Relaxed surfaces of SmBr3 (Cmcm)

Miller indices refer to the conventional cell with roughly a = 4.1 Å, b = 13.2 Å, c = 9.2 Å. A slab's termination, or an adsorbate's site, needn't be the most stable one. Unless it was free, the lattice is the bulk crystal's, which may come from another functional.

A (021) slab (18 Br and 6 Sm atoms), relaxed in r2SCAN+rVV10:
24
Lattice="4.0366 0 0 2.0183 11.1965 0 0 0 32.1511" pbc="T T F"
Br 4.037 2.766 7.858
Br 4.037 5.888 9.545
Sm 2.018 3.779 9.665
Br 2.018 0.697 10.151
Br 4.037 3.158 11.75
Br 4.037 9.101 12.012
Sm 4.037 0.097 12.276
Br 2.018 6.245 12.995
Br 2.018 1.213 13.985
Sm 4.037 7.41 14.672
Br 2.018 9.593 14.882
Br 4.037 4.361 15.347
Br 2.018 6.861 16.804
Br 4.037 1.629 17.27
Sm 2.018 3.811 17.479
Br 4.037 10.008 18.166
Br 4.037 4.976 19.156
Sm 2.018 11.125 19.875
Br 2.018 2.12 20.14
Br 2.018 8.064 20.401
Br 4.037 10.525 22
Sm 4.037 7.442 22.486
Br 2.018 5.334 22.606
Br 2.018 8.456 24.293

A (011) slab (24 Br and 8 Sm atoms), relaxed in r2SCAN+rVV10:
32
Lattice="4.0366 0 0 0 15.8387 0 0 0 32.8573" pbc="T T F"
Br 0 5.333 7.801
Br 0 8.826 8.405
Sm 2.018 6.874 9.189
Br 2.018 4.089 10.605
Br 0 6.927 11.368
Br 2.018 10.297 11.492
Br 2.018 13.812 11.974
Sm 0 4.176 12.806
Sm 0 11.893 12.838
Br 2.018 2.001 13.234
Br 2.018 5.763 14.091
Br 0 9.218 14.376
Br 2.018 12.056 15.005
Br 0 15.427 15.039
Br 0 3.356 15.807
Sm 2.018 1.217 16.274
Sm 2.018 9.366 16.584
Br 0 7.227 17.05
Br 0 10.995 17.818
Br 2.018 14.365 17.852
Br 0 1.364 18.481
Br 2.018 4.819 18.767
Br 2.018 8.582 19.624
Sm 0 14.528 20.019
Sm 0 6.407 20.052
Br 2.018 12.609 20.884
Br 2.018 0.285 21.366
Br 0 3.656 21.489
Br 2.018 6.494 22.253
Sm 2.018 3.709 23.668
Br 0 1.757 24.452
Br 0 5.249 25.056

A (023) slab (30 Br and 10 Sm atoms), relaxed in r2SCAN+rVV10:
40
Lattice="4.0366 0 0 2.0183 21.4485 0 0 0 32.5252" pbc="T T F"
Br 4.037 6.479 7.753
Br 4.037 10.021 7.794
Sm 2.018 8.221 8.88
Br 2.018 15.482 10.478
Br 2.018 11.945 10.609
Br 2.018 5.688 10.714
Br 4.037 8.612 11.024
Sm 4.037 13.751 11.663
Sm 4.037 6.118 12.873
Br 4.037 21.215 13.066
Br 4.037 17.669 13.161
Br 2.018 4.03 13.632
Br 4.037 11.375 13.62
Br 2.018 14.282 13.775
Br 2.018 7.887 13.894
Sm 2.018 19.464 14.232
Br 4.037 1.922 15.798
Sm 2.018 11.885 15.771
Br 4.037 5.774 15.957
Br 2.018 17.069 16.175
Br 4.037 19.996 16.35
Br 4.037 9.843 16.569
Br 4.037 13.694 16.728
Sm 2.018 3.731 16.754
Sm 4.037 17.601 18.294
Br 2.018 7.73 18.631
Br 2.018 1.335 18.75
Br 4.037 4.242 18.905
Br 2.018 11.587 18.893
Br 2.018 19.396 19.364
Br 2.018 15.85 19.459
Sm 4.037 9.499 19.652
Sm 4.037 1.866 20.863
Br 4.037 7.004 21.501
Br 2.018 9.928 21.811
Br 2.018 3.672 21.916
Br 2.018 0.135 22.048
Sm 2.018 7.396 23.645
Br 4.037 5.596 24.731
Br 4.037 9.138 24.772

A (001) slab (12 Br and 4 Sm atoms), relaxed in r2SCAN+rVV10:
16
Lattice="4.0366 0 0 2.0183 6.4679 0 0 0 32.5263" pbc="T T F"
Br 4.037 2.168 7.683
Br 4.037 5.323 9.321
Sm 2.018 3.234 9.492
Br 4.037 1.817 11.154
Br 2.018 4.526 12.292
Br 2.018 1.061 14.031
Sm 4.037 3.102 13.986
Br 2.018 4.55 15.64
Br 4.037 1.918 16.886
Sm 2.018 3.366 18.54
Br 4.037 5.407 18.495
Br 4.037 1.942 20.234
Br 2.018 4.651 21.372
Sm 4.037 3.234 23.034
Br 2.018 1.145 23.205
Br 2.018 4.3 24.843

A (010) slab (18 Br and 6 Sm atoms), relaxed in r2SCAN+rVV10 with the first 8 atoms held:
24
Lattice="4.0366 0 0 0 9.1394 0 0 0 32.6741" pbc="T T F"
Br 2.018 6.855 14.198
Br 0 0.606 15.011
Br 0 3.963 15.011
Sm 0 6.855 16.239
Sm 2.018 2.285 16.435
Br 2.018 5.176 17.663
Br 2.018 8.533 17.663
Br 0 2.285 18.476
Br 0 6.855 7.789
Br 2.018 0.612 8.592
Br 2.018 3.957 8.592
Sm 2.018 6.855 9.82
Sm 0 2.285 10.028
Br 0 5.171 11.243
Br 0 8.538 11.243
Br 2.018 2.285 12.067
Br 0 6.855 20.607
Br 2.018 0.602 21.431
Br 2.018 3.968 21.431
Sm 2.018 6.855 22.646
Sm 0 2.285 22.854
Br 0 5.182 24.083
Br 0 8.527 24.083
Br 2.018 2.285 24.885

A (041) slab (24 Br and 8 Sm atoms), relaxed in r2SCAN+rVV10:
32
Lattice="4.0307 0 0 2.0153 19.2834 0 0 0 29.5699" pbc="T T F"
Br 2.015 15.294 8.093
Br 2.016 11.876 8.793
Br 4.031 8.887 8.993
Sm 4.031 13.883 9.658
Br 2.015 6.427 10.703
Sm 2.015 9.551 10.912
Br 2.015 14.677 11.581
Br 4.031 11.616 11.725
Br 2.015 3.268 11.791
Br 4.031 0.263 11.995
Sm 4.031 5.314 12.61
Br 4.031 8.441 12.811
Br 4.031 17.12 13.747
Sm 2.015 0.948 13.915
Br 2.015 5.999 14.535
Br 4.031 3.014 14.691
Br 4.031 13.96 14.878
Br 2.015 10.975 15.035
Sm 2.015 16.026 15.655
Br 2.015 19.138 15.823
Br 4.031 8.533 16.759
Sm 4.031 11.66 16.959
Br 4.031 16.711 17.575
Br 4.03 5.358 17.844
Br 2.015 13.706 17.779
Br 2.015 2.296 17.988
Sm 2.015 7.423 18.658
Br 2.015 10.547 18.867
Sm 4.031 3.091 19.911
Br 4.031 8.087 20.577
Br 2.015 5.098 20.776
Br 2.015 1.68 21.477

A (021) slab (18 Br and 6 Sm atoms), relaxed in r2SCAN+rVV10:
24
Lattice="4.0307 0 0 2.0153 11.1022 0 0 0 31.9901" pbc="T T F"
Br 4.031 2.569 7.747
Br 4.031 5.701 9.424
Sm 2.015 3.594 9.548
Br 2.015 0.514 10.043
Br 4.031 2.977 11.637
Br 4.031 8.835 11.925
Sm 2.015 11.025 12.174
Br 2.015 5.994 12.913
Br 2.015 1.049 13.879
Sm 4.031 7.161 14.591
Br 2.015 9.343 14.797
Br 4.031 4.118 15.267
Br 2.015 6.612 16.723
Br 4.031 1.387 17.193
Sm 2.015 3.569 17.399
Br 4.031 9.68 18.112
Br 4.031 4.735 19.078
Sm 2.015 10.807 19.816
Br 2.015 1.895 20.066
Br 2.015 7.752 20.353
Br 4.031 10.216 21.947
Sm 4.031 7.136 22.442
Br 2.015 5.029 22.566
Br 2.015 8.161 24.243

A (011) slab (24 Br and 8 Sm atoms), relaxed in r2SCAN+rVV10:
32
Lattice="4.0307 0 0 0 15.6349 0 0 0 32.7486" pbc="T T F"
Br 0 5.032 7.707
Br 0 8.531 8.29
Sm 2.015 6.582 9.087
Br 2.015 3.804 10.528
Br 0 6.649 11.264
Br 2.015 9.985 11.401
Br 2.015 13.499 11.893
Sm 0 3.919 12.73
Sm 0 11.578 12.753
Br 2.015 1.756 13.19
Br 2.015 5.521 14
Br 0 8.901 14.295
Br 2.015 11.733 14.919
Br 0 15.014 15.017
Br 0 3.144 15.754
Sm 2.015 1.014 16.246
Sm 2.015 9.056 16.503
Br 0 6.927 16.994
Br 0 10.691 17.732
Br 2.015 13.972 17.829
Br 0 1.17 18.454
Br 2.015 4.55 18.749
Br 2.015 8.314 19.559
Sm 0 6.151 20.019
Sm 0 14.128 19.995
Br 2.015 12.207 20.856
Br 2.015 0.086 21.348
Br 0 3.421 21.485
Br 2.015 6.267 22.221
Sm 2.015 3.488 23.662
Br 0 1.54 24.458
Br 0 5.038 25.042

A (023) slab (30 Br and 10 Sm atoms), relaxed in r2SCAN+rVV10:
40
Lattice="4.0307 0 0 2.0153 21.129 0 0 0 32.4071" pbc="T T F"
Br 4.031 6.116 7.674
Br 4.031 9.661 7.668
Sm 2.015 7.874 8.778
Br 2.015 15.141 10.351
Br 2.015 11.602 10.489
Br 2.015 5.365 10.654
Br 4.031 8.294 10.915
Sm 4.031 13.411 11.54
Sm 4.031 5.837 12.806
Br 4.031 20.824 13.02
Br 4.031 17.282 13.089
Br 4.031 11.036 13.516
Br 2.015 3.774 13.611
Br 2.015 13.941 13.648
Br 2.015 7.625 13.798
Sm 2.015 19.07 14.179
Sm 2.015 11.561 15.662
Br 4.031 1.719 15.805
Br 4.031 5.56 15.909
Br 2.015 16.658 16.105
Br 4.031 19.571 16.302
Br 4.031 9.539 16.498
Br 4.031 13.38 16.602
Sm 2.015 3.539 16.745
Sm 4.031 17.159 18.228
Br 2.015 7.475 18.609
Br 2.015 1.159 18.759
Br 2.015 11.326 18.796
Br 4.031 4.064 18.891
Br 2.015 18.946 19.318
Br 2.015 15.405 19.387
Sm 4.031 9.262 19.601
Sm 4.031 1.688 20.867
Br 4.031 6.806 21.492
Br 2.015 9.734 21.753
Br 2.015 3.498 21.918
Br 4.031 21.088 22.056
Sm 2.015 7.226 23.629
Br 4.031 5.439 24.739
Br 4.031 8.984 24.733

A (010) slab (18 Br and 6 Sm atoms), relaxed in r2SCAN+rVV10 with the first 8 atoms held:
24
Lattice="4.0307 0 0 0 9.1029 0 0 0 32.4428" pbc="T T F"
Br 2.015 6.827 14.086
Br 0 0.598 14.896
Br 0 3.954 14.896
Sm 0 6.827 16.13
Sm 2.015 2.276 16.313
Br 2.015 5.149 17.547
Br 2.015 8.505 17.547
Br 0 2.276 18.357
Br 0 6.827 7.715
Br 2.015 0.609 8.522
Br 2.015 3.943 8.522
Sm 2.015 6.827 9.749
Sm 0 2.276 9.965
Br 0 5.148 11.177
Br 0 8.506 11.177
Br 2.015 2.276 12.006
Br 0 6.827 20.437
Br 2.015 0.597 21.266
Br 2.015 3.955 21.266
Sm 2.015 6.827 22.478
Sm 0 2.276 22.694
Br 0 5.16 23.921
Br 0 8.494 23.921
Br 2.015 2.276 24.728
